Relaxed structures: Pnma TiSi(110) on P21/m Zn3Mo2O9(001)

3 cells of TiSi(110) on 2 of Zn3Mo2O9(001), with [1-10] along [010]; the film is strained by +3.2% and −4.7% in the plane and +0.4% along its normal. The learned potential PET-MAD placed the film on the substrate, for up to three pairs of terminations. DFT then relaxed up to 6 Å on each side of the interface, with the rest of the substrate held and the rest of the film rigid, and the same atoms of each slab alone.

The interface (Mo24O108Si48Ti48Zn36), relaxed in r2SCAN+rVV10:
264
Lattice="7.0909 0 0 0 15.4428 0 0 0 48" pbc="T T F"
O 5.319 0.203 6.938
O 5.319 7.924 6.938
O 0.253 2.396 7.291
O 3.292 2.394 7.284
O 3.792 5.528 7.29
O 6.844 5.529 7.293
O 0.253 10.117 7.291
O 3.292 10.116 7.284
O 3.792 13.249 7.29
O 6.844 13.25 7.293
Zn 5.316 2.044 7.47
O 1.771 7.71 7.518
Zn 5.316 9.766 7.47
O 1.771 15.431 7.518
Zn 1.771 5.798 7.631
Zn 1.771 13.52 7.631
Mo 5.317 6.35 7.734
Mo 5.317 14.071 7.734
Mo 1.773 1.704 7.926
Mo 1.773 9.425 7.926
O 5.31 2.271 9.362
O 1.778 5.024 9.389
O 5.31 9.992 9.362
O 1.778 12.745 9.389
O 5.315 6.626 9.474
O 5.315 14.347 9.474
O 1.776 1.819 9.685
O 1.776 9.54 9.685
Mo 5.319 2.496 11.091
Mo 1.774 5.426 11.101
Mo 5.319 10.218 11.091
Mo 1.774 13.148 11.101
O 5.325 4.222 11.39
Zn 5.318 6.159 11.369
O 5.325 11.943 11.39
Zn 5.318 13.88 11.369
O 0.344 6.393 11.514
O 3.205 6.393 11.516
O 0.344 14.114 11.514
O 3.205 14.114 11.516
Zn 1.773 1.985 11.633
Zn 1.773 9.707 11.633
O 3.878 1.727 11.787
O 6.761 1.722 11.778
O 3.878 9.448 11.787
O 6.761 9.443 11.778
O 1.773 3.917 12.001
O 1.773 11.638 12.001
O 5.318 7.024 13.133
O 5.318 14.746 13.133
Zn 0 0.067 13.18
Zn 3.545 0.067 13.18
O 1.773 0.83 13.226
Zn 0 7.788 13.18
Zn 3.545 7.788 13.18
O 1.773 8.552 13.226
O 5.318 3.938 14.358
O 5.318 11.659 14.358
Zn 5.318 5.861 14.701
O 0.341 6.18 14.661
O 3.205 6.18 14.661
Zn 5.318 13.582 14.701
O 0.341 13.901 14.661
O 3.205 13.901 14.661
O 3.886 1.468 14.826
O 6.751 1.468 14.826
O 3.886 9.19 14.826
O 6.751 9.19 14.826
Zn 1.773 1.767 14.936
Zn 1.773 9.488 14.936
O 1.773 3.695 15.11
O 1.773 11.416 15.11
Mo 5.318 2.427 15.267
Mo 5.318 10.148 15.267
Mo 1.773 5.428 15.403
Mo 1.773 13.15 15.403
O 5.318 5.999 16.637
O 5.318 13.72 16.637
O 1.773 1.165 16.793
O 1.773 8.886 16.793
O 5.318 2.796 16.985
O 5.318 10.517 16.985
O 1.773 5.683 17.141
O 1.773 13.404 17.141
Mo 5.318 6.253 18.374
Mo 5.318 13.975 18.374
Mo 1.773 1.534 18.511
Mo 1.773 9.255 18.511
O 5.318 0.266 18.668
O 5.318 7.987 18.668
Zn 5.318 2.194 18.842
Zn 5.318 9.915 18.842
O 0.34 2.492 18.952
O 3.205 2.492 18.952
O 0.34 10.214 18.952
O 3.205 10.214 18.952
O 3.886 5.502 19.117
O 6.75 5.502 19.117
Zn 1.773 5.821 19.077
O 3.886 13.223 19.117
O 6.75 13.223 19.117
Zn 1.773 13.543 19.077
O 1.773 0.023 19.42
O 1.773 7.744 19.42
O 5.318 3.13 20.552
Zn 0 3.894 20.598
Zn 3.545 3.894 20.598
O 1.773 4.658 20.644
O 5.318 10.852 20.552
Zn 0 11.615 20.598
Zn 3.545 11.615 20.598
O 1.773 12.379 20.644
O 5.318 0.044 21.776
O 5.318 7.765 21.776
Zn 5.318 1.967 22.119
O 0.341 2.286 22.079
O 3.205 2.286 22.079
Zn 5.318 9.688 22.119
O 0.341 10.008 22.079
O 3.205 10.008 22.079
O 3.886 5.296 22.245
O 6.751 5.296 22.245
O 3.886 13.017 22.245
O 6.751 13.017 22.245
Zn 1.773 5.594 22.354
Zn 1.773 13.316 22.354
O 1.773 7.522 22.528
O 1.773 15.243 22.528
Mo 5.318 6.254 22.685
Mo 5.318 13.976 22.685
Mo 1.773 1.534 22.822
Mo 1.773 9.256 22.822
O 5.46 2.099 24.039
O 5.288 9.74 24.049
O 1.645 12.561 24.161
O 1.437 5.366 24.325
O 5.415 6.605 24.408
O 5.257 14.293 24.403
O 1.841 1.84 24.537
O 1.828 9.534 24.56
Mo 5.579 2.336 25.772
Mo 5.371 9.984 25.778
Mo 1.586 13.133 25.826
Mo 1.877 5.42 26.032
O 5.649 4.071 26.092
O 5.375 11.715 26.057
O 0.271 14.29 26.071
Zn 5.184 5.897 26.197
O 3.111 13.887 26.191
O 3.261 6.521 26.256
Zn 5.086 13.635 26.299
Zn 2.098 1.913 26.434
O 6.872 9.19 26.421
Zn 1.875 9.854 26.426
O 4.187 1.56 26.534
O 7.017 1.579 26.488
O 2.352 3.828 26.589
O 3.959 9.233 26.552
O 1.293 11.746 26.928
O 0.756 6.156 27.258
Zn 6.995 15.324 27.749
O 2.109 0.654 27.846
O 5.3 6.733 27.885
Zn 6.925 8.01 27.972
O 5.288 14.419 28.021
Zn 3.593 7.662 28.188
O 2.074 9.917 28.322
Zn 4.01 0.438 28.459
Ti 1.107 11.391 29.204
Ti 1.332 1.175 29.446
Ti 1.122 6.245 29.429
Si 1.843 3.704 29.645
Si 5.669 6.365 29.618
Si 1.828 8.847 29.613
Si 1.715 13.908 29.575
Si 5.71 11.449 29.741
Si 5.87 1.392 29.81
Ti 6.308 13.955 30.093
Ti 6.462 3.803 30.406
Ti 6.404 8.816 30.446
Ti 3.678 12.72 30.838
Ti 3.742 2.406 30.854
Si 4.241 4.929 30.913
Ti 3.692 7.554 30.914
Si 4.246 10.069 30.955
Si 4.371 15.24 31.113
Si 1.249 12.62 31.465
Si 1.344 2.409 31.6
Si 1.303 7.492 31.575
Ti 1.939 5.009 31.948
Ti 1.918 10.128 31.886
Ti 1.952 15.264 31.888
Ti 6.382 1.14 32.382
Ti 6.367 6.276 32.387
Ti 6.341 11.412 32.385
Si 6.97 14.067 32.746
Si 7.013 8.937 32.842
Si 7.018 3.793 32.851
Si 3.961 11.448 33.04
Si 3.984 1.171 33.077
Si 3.985 6.288 33.064
Ti 4.621 3.697 33.437
Ti 4.609 8.846 33.445
Ti 4.599 13.971 33.468
Ti 1.941 12.701 33.948
Ti 1.963 2.415 34.016
Ti 1.967 7.554 34.001
Si 2.605 4.906 34.388
Si 2.592 10.053 34.367
Si 2.59 15.197 34.37
Si 6.635 2.329 34.68
Si 6.635 7.47 34.675
Si 6.633 12.632 34.656
Ti 0.192 4.974 35.077
Ti 0.192 10.122 35.077
Ti 0.192 15.27 35.077
Ti 4.601 1.131 35.571
Ti 4.601 6.278 35.571
Ti 4.601 11.426 35.571
Si 5.275 3.783 35.98
Si 5.275 8.931 35.98
Si 5.275 14.078 35.98
Si 2.21 1.208 36.24
Si 2.21 6.356 36.24
Si 2.21 11.503 36.24
Ti 2.867 3.696 36.619
Ti 2.867 8.843 36.619
Ti 2.867 13.991 36.619
Ti 0.211 2.405 37.178
Ti 0.211 7.552 37.178
Ti 0.211 12.7 37.178
Si 0.86 4.941 37.56
Si 0.86 10.089 37.56
Si 0.86 15.236 37.56
Si 4.923 2.308 37.8
Si 4.923 7.455 37.8
Si 4.923 12.603 37.8
Ti 5.58 4.982 38.254
Ti 5.58 10.13 38.254
Ti 5.58 15.277 38.254
Ti 2.907 1.113 38.69
Ti 2.907 6.261 38.69
Ti 2.907 11.409 38.69
Si 3.538 3.731 39.062
Si 3.538 8.879 39.062
Si 3.538 14.026 39.062
Si 0.6 1.169 39.67
Ti 1.149 3.696 39.739
Si 0.6 6.317 39.67
Ti 1.149 8.844 39.739
Si 0.6 11.464 39.67
Ti 1.149 13.992 39.739
Ti 5.548 2.418 40.227
Ti 5.548 7.565 40.227
Ti 5.548 12.713 40.227
Si 6.229 4.904 40.862
Si 6.229 10.051 40.862
Si 6.229 15.199 40.862
Si 3.101 2.505 41.066
Ti 3.757 5.081 41.102
Si 3.101 7.653 41.066
Ti 3.757 10.229 41.102
Si 3.101 12.8 41.066
Ti 3.757 15.376 41.102
